Relaxed surfaces of AgIn2AsSe2 (Cc)

Miller indices refer to the conventional cell with roughly a = 7.5 Å, b = 12.9 Å, c = 7.5 Å, beta = 109.5°. A slab's termination, or an adsorbate's site, needn't be the most stable one. Unless it was free, the lattice is the bulk crystal's, which may come from another functional.

A (010) slab with CO added as an adsorbate (Ag4As4CIn8OSe8), relaxed in r2SCAN with the first 12 atoms held:
26
Lattice="7.4144 0 0 2.3389 7.0552 0 0 0 25.4234" pbc="T T F"
As 4.967 6.265 5.657
Se 7.281 2.627 6.084
In 0.424 0.149 6.515
Ag 4.98 3.943 6.614
In 5.885 6.877 7.999
Se 8.47 6.109 8.222
Se 3.548 2.55 8.308
In 8.421 3.427 8.279
Se 4.855 6.127 10.299
As 7.256 2.529 10.402
Ag 2.377 7.03 10.443
In 4.844 3.512 10.487
In 8.546 3.511 12.442
As 3.546 2.534 12.521
Ag 6.06 7.032 12.496
Se 8.543 6.127 12.614
Se 7.264 2.575 14.626
In 4.719 3.443 14.631
Se 4.744 6.126 14.723
In 9.566 6.897 14.901
In 4.124 0.175 16.418
Se 3.59 2.653 16.836
Ag 8.44 3.732 16.782
As 8.657 6.24 17.233
C 7.462 2.784 18.493
O 7.001 2.788 19.525

A (010) slab with CO added as an adsorbate (Ag4As4CIn8OSe8), relaxed in r2SCAN with the first 12 atoms held:
26
Lattice="7.4144 0 0 2.3389 7.0552 0 0 0 25.4234" pbc="T T F"
As 4.967 6.265 5.657
Se 7.281 2.627 6.084
In 0.424 0.149 6.515
Ag 4.98 3.943 6.614
In 5.885 6.877 7.999
Se 8.47 6.109 8.222
Se 3.548 2.55 8.308
In 8.421 3.427 8.279
Se 4.855 6.127 10.299
As 7.256 2.529 10.402
Ag 2.377 7.03 10.443
In 4.844 3.512 10.487
In 8.55 3.507 12.442
As 3.552 2.531 12.527
Ag 6.11 7.039 12.454
Se 8.574 6.123 12.632
Se 7.265 2.552 14.632
In 4.723 3.426 14.648
Se 4.778 6.115 14.673
In 9.601 6.875 14.931
Ag 8.705 3.939 16.331
In 4.065 0.116 16.482
Se 3.595 2.638 16.854
As 8.672 6.273 17.265
C 4.96 6.335 18.497
O 4.604 5.875 19.458
